Relaxed structures: Cmcm YSi(010) on P-43n Ag3PO4(110)

6 cells of YSi(010) on 2 of Ag3PO4(110), with [100] along [1-10]; the film is strained by +3.9% and −1.1% in the plane and −0.2% along its normal. The learned potential PET-MAD placed the film on the substrate, for up to three pairs of terminations. DFT then relaxed up to 6 Å on each side of the interface, with the rest of the substrate held and the rest of the film rigid, and the same atoms of each slab alone.

The interface (72 Ag, 96 O, 24 P, 36 Si and 36 Y atoms), relaxed in r2SCAN+rVV10:
264
Lattice="0 8.4597 0 -11.9638 0 0 0 0 53.76" pbc="T T F"
Ag -6.423 6.856 7.222
Ag -0.441 6.856 7.222
O -10.408 8.362 7.44
O -4.426 8.362 7.44
O -6.983 4.511 7.508
O -1.001 4.511 7.508
Ag -8.938 3.537 7.883
Ag -2.956 3.537 7.883
Ag -6.221 1.019 7.999
Ag -0.24 1.019 7.999
O -8.364 1.22 8.222
O -2.382 1.22 8.222
O -11.043 3.062 8.405
O -5.061 3.062 8.405
O -8.392 7.17 8.45
O -2.41 7.17 8.45
P -9.269 8.443 8.472
P -3.287 8.443 8.472
P -6.005 4.258 8.672
P -0.023 4.258 8.672
O -11.114 5.512 8.929
O -5.132 5.512 8.929
O -9.9 0.127 9.909
O -3.918 0.127 9.909
Ag -8.835 5.499 9.88
Ag -2.853 5.499 9.88
O -6.85 3.979 9.966
O -0.868 3.979 9.966
Ag -6.043 7.225 9.999
Ag -0.06 7.225 9.999
Ag -7.086 1.975 10.708
Ag -1.104 1.975 10.708
Ag -10.029 2.198 10.683
Ag -4.047 2.198 10.683
O -9.855 4.237 11.633
O -3.873 4.237 11.633
O -6.899 8.457 11.651
O -0.917 8.457 11.651
Ag -9.04 7.513 11.848
Ag -3.058 7.513 11.848
Ag -6.014 5.133 11.92
Ag -0.032 5.133 11.92
P -5.982 0 12.918
P 0 0 12.918
O -11.07 1.264 12.918
O -5.088 1.264 12.918
O -8.079 2.966 12.918
O -2.097 2.966 12.918
P -8.973 4.23 12.918
P -2.991 4.23 12.918
O -8.079 5.494 12.918
O -2.097 5.494 12.918
O -11.07 7.196 12.918
O -5.088 7.196 12.918
Ag -8.973 1.058 13.975
Ag -2.991 1.058 13.975
Ag -5.982 3.172 13.975
Ag 0 3.172 13.975
O -6.875 0 14.181
O -0.893 0 14.181
O -9.866 4.23 14.181
O -3.885 4.23 14.181
Ag -10.468 6.345 15.033
Ag -7.477 6.345 15.033
Ag -4.486 6.345 15.033
Ag -1.496 6.345 15.033
O -9.866 0 15.884
O -3.885 0 15.884
O -6.875 4.23 15.884
O -0.893 4.23 15.884
Ag -5.982 1.058 16.09
Ag 0 1.058 16.09
Ag -8.973 3.172 16.09
Ag -2.991 3.172 16.09
P -8.973 0 17.148
P -2.991 0 17.148
O -8.079 1.264 17.148
O -2.097 1.264 17.148
O -11.07 2.966 17.148
O -5.088 2.966 17.148
P -5.982 4.23 17.148
P 0 4.23 17.148
O -11.07 5.494 17.148
O -5.088 5.494 17.148
O -8.079 7.196 17.148
O -2.097 7.196 17.148
Ag -8.973 5.287 18.205
Ag -2.991 5.287 18.205
Ag -5.982 7.402 18.205
Ag 0 7.402 18.205
O -9.866 0 18.411
O -3.885 0 18.411
O -6.875 4.23 18.411
O -0.893 4.23 18.411
Ag -10.468 2.115 19.262
Ag -7.477 2.115 19.262
Ag -4.486 2.115 19.262
Ag -1.496 2.115 19.262
O -6.875 0 20.114
O -0.893 0 20.114
O -9.866 4.23 20.114
O -3.885 4.23 20.114
Ag -5.982 5.287 20.32
Ag 0 5.287 20.32
Ag -8.973 7.402 20.32
Ag -2.991 7.402 20.32
P -5.982 0 21.377
P 0 0 21.377
O -11.07 1.264 21.377
O -5.088 1.264 21.377
O -8.079 2.966 21.377
O -2.097 2.966 21.377
P -8.973 4.23 21.377
P -2.991 4.23 21.377
O -8.079 5.494 21.377
O -2.097 5.494 21.377
O -11.07 7.196 21.377
O -5.088 7.196 21.377
Ag -8.973 1.058 22.435
Ag -2.991 1.058 22.435
Ag -5.982 3.172 22.435
Ag 0 3.172 22.435
O -6.875 0 22.641
O -0.893 0 22.641
O -9.866 4.23 22.641
O -3.885 4.23 22.641
Ag -10.468 6.345 23.492
Ag -7.477 6.345 23.492
Ag -4.486 6.345 23.492
Ag -1.496 6.345 23.492
O -9.866 0 24.343
O -3.885 0 24.343
O -6.875 4.23 24.343
O -0.893 4.23 24.343
Ag -5.982 1.058 24.55
Ag 0 1.058 24.55
Ag -8.973 3.172 24.55
Ag -2.991 3.172 24.55
P -8.973 0 25.607
P -2.991 0 25.607
O -8.079 1.264 25.607
O -2.097 1.264 25.607
O -11.07 2.966 25.607
O -5.088 2.966 25.607
P -5.982 4.23 25.607
P 0 4.23 25.607
O -11.07 5.494 25.607
O -5.088 5.494 25.607
O -8.079 7.196 25.607
O -2.097 7.196 25.607
Ag -9.015 5.151 26.495
Ag -3.015 5.181 26.53
Ag -11.959 7.561 26.484
O -0.905 4.236 26.867
O -6.916 4.258 26.874
O -9.898 8.443 26.861
O -3.823 8.43 26.913
Ag -6.091 8.029 27.073
Ag -1.038 1.87 27.581
Ag -7.451 2.13 27.697
Ag -4.801 1.869 28.208
O -3.723 3.896 28.411
Ag -5.739 5.385 28.368
Ag -11.928 5.555 28.491
Ag -8.097 6.909 28.477
Ag -2.497 7.281 28.451
O -0.313 8.332 28.87
Ag -9.505 0.703 29.05
O -9.706 5.434 29.066
O -9.088 3.022 29.487
O -1.832 2.716 29.617
P -2.781 3.921 29.617
O -4.523 6.737 29.592
Ag -6.722 0.462 29.689
O -1.976 5.248 29.69
P -9.614 4.3 30.093
P -0.191 8.434 30.376
O -10.997 4.13 30.79
O -11.349 1.208 30.861
O -3.642 3.836 30.932
O -11.319 7.282 31.016
P -4.726 6.826 31.075
O -1.588 8.446 31.059
Ag -5.522 2.451 31.231
Ag -8.687 7.391 31.183
O -8.723 4.74 31.335
Ag -8.293 1.815 31.466
O -6.001 6.091 31.535
Ag -0.925 5.74 31.639
O -4.852 8.317 31.551
Ag -0.954 2.693 31.659
O -3.479 6.397 31.904
Y -2.88 0.03 32.844
Y -7.006 4.565 32.813
Y -10.797 0.208 32.918
Y -6.63 0.035 33.05
Y -10.585 4.411 32.96
Y -3.084 4.414 32.976
Si -8.843 2.259 33.932
Si -4.87 2.285 33.923
Si -0.882 2.303 34.011
Si -0.824 6.447 34.015
Si -8.85 6.605 33.988
Si -4.905 6.465 34.308
Si -10.822 2.295 35.441
Si -6.856 2.265 35.442
Si -2.859 2.295 35.467
Si -10.828 6.51 35.468
Si -2.822 6.48 35.531
Si -6.907 6.529 35.572
Y -8.844 0.191 36.137
Y -4.838 0.204 36.142
Y -0.864 0.167 36.099
Y -4.889 4.335 36.14
Y -8.832 4.391 36.129
Y -0.855 4.384 36.161
Y -10.842 2.28 38.456
Y -6.854 2.28 38.456
Y -2.866 2.28 38.456
Y -10.842 6.509 38.456
Y -6.854 6.509 38.456
Y -2.866 6.509 38.456
Si -8.848 0.164 39.129
Si -4.86 0.164 39.129
Si -0.872 0.164 39.129
Si -8.848 4.394 39.129
Si -4.86 4.394 39.129
Si -0.872 4.394 39.129
Si -10.842 0.165 40.72
Si -6.854 0.165 40.72
Si -2.866 0.165 40.72
Si -10.842 4.394 40.72
Si -6.854 4.394 40.72
Si -2.866 4.394 40.72
Y -8.848 2.279 41.394
Y -4.86 2.279 41.394
Y -0.872 2.279 41.394
Y -8.848 6.509 41.394
Y -4.86 6.509 41.394
Y -0.872 6.509 41.394
Y -10.845 0.164 43.692
Y -6.857 0.164 43.692
Y -2.869 0.164 43.692
Y -10.845 4.394 43.692
Y -6.857 4.394 43.692
Y -2.869 4.394 43.692
Si -8.853 2.281 44.398
Si -4.865 2.281 44.398
Si -0.877 2.281 44.398
Si -8.853 6.511 44.398
Si -4.865 6.511 44.398
Si -0.877 6.511 44.398
Si -10.848 2.283 45.954
Si -6.861 2.283 45.954
Si -2.873 2.283 45.954
Si -10.848 6.513 45.954
Si -6.861 6.513 45.954
Si -2.873 6.513 45.954
Y -8.856 0.17 46.551
Y -4.868 0.17 46.551
Y -0.88 0.17 46.551
Y -8.856 4.399 46.551
Y -4.868 4.399 46.551
Y -0.88 4.399 46.551

The strained slab of Cmcm YSi(010) alone (36 Si and 36 Y atoms), relaxed in r2SCAN+rVV10:
72
Lattice="0 8.4597 0 -11.9638 0 0 0 0 26.88" pbc="T T F"
Y -11.012 0.292 6.795
Y -7.024 0.292 6.795
Y -3.036 0.292 6.795
Y -11.012 4.522 6.795
Y -7.024 4.522 6.795
Y -3.036 4.522 6.795
Si -9.018 2.407 7.354
Si -5.03 2.407 7.354
Si -1.042 2.407 7.354
Si -9.018 6.637 7.354
Si -5.03 6.637 7.354
Si -1.042 6.637 7.354
Si -11.012 2.407 8.988
Si -7.024 2.407 8.988
Si -3.036 2.407 8.988
Si -11.012 6.637 8.988
Si -7.024 6.637 8.988
Si -3.036 6.637 8.988
Y -9.018 0.292 9.651
Y -5.029 0.292 9.651
Y -1.042 0.292 9.651
Y -9.018 4.522 9.651
Y -5.03 4.522 9.651
Y -1.042 4.522 9.651
Y -11.011 2.407 11.972
Y -7.023 2.407 11.972
Y -3.035 2.407 11.972
Y -11.011 6.637 11.972
Y -7.023 6.637 11.972
Y -3.035 6.637 11.972
Si -9.018 0.292 12.645
Si -5.03 0.292 12.645
Si -1.042 0.292 12.645
Si -9.018 4.522 12.645
Si -5.03 4.522 12.645
Si -1.042 4.522 12.645
Si -11.012 0.292 14.236
Si -7.024 0.292 14.236
Si -3.036 0.292 14.236
Si -11.012 4.522 14.236
Si -7.024 4.522 14.236
Si -3.036 4.522 14.236
Y -9.018 2.407 14.91
Y -5.03 2.407 14.91
Y -1.042 2.407 14.91
Y -9.018 6.637 14.91
Y -5.03 6.637 14.91
Y -1.042 6.637 14.91
Y -11.015 0.292 17.208
Y -7.027 0.292 17.208
Y -3.039 0.292 17.208
Y -11.015 4.521 17.208
Y -7.027 4.521 17.208
Y -3.039 4.521 17.208
Si -9.022 2.409 17.915
Si -5.034 2.409 17.915
Si -1.046 2.409 17.915
Si -9.022 6.639 17.915
Si -5.034 6.639 17.915
Si -1.046 6.639 17.915
Si -11.018 2.411 19.47
Si -7.03 2.411 19.47
Si -3.042 2.411 19.47
Si -11.018 6.641 19.47
Si -7.03 6.641 19.47
Si -3.042 6.641 19.47
Y -9.025 0.297 20.067
Y -5.037 0.297 20.067
Y -1.05 0.297 20.067
Y -9.025 4.527 20.067
Y -5.037 4.527 20.067
Y -1.05 4.527 20.067
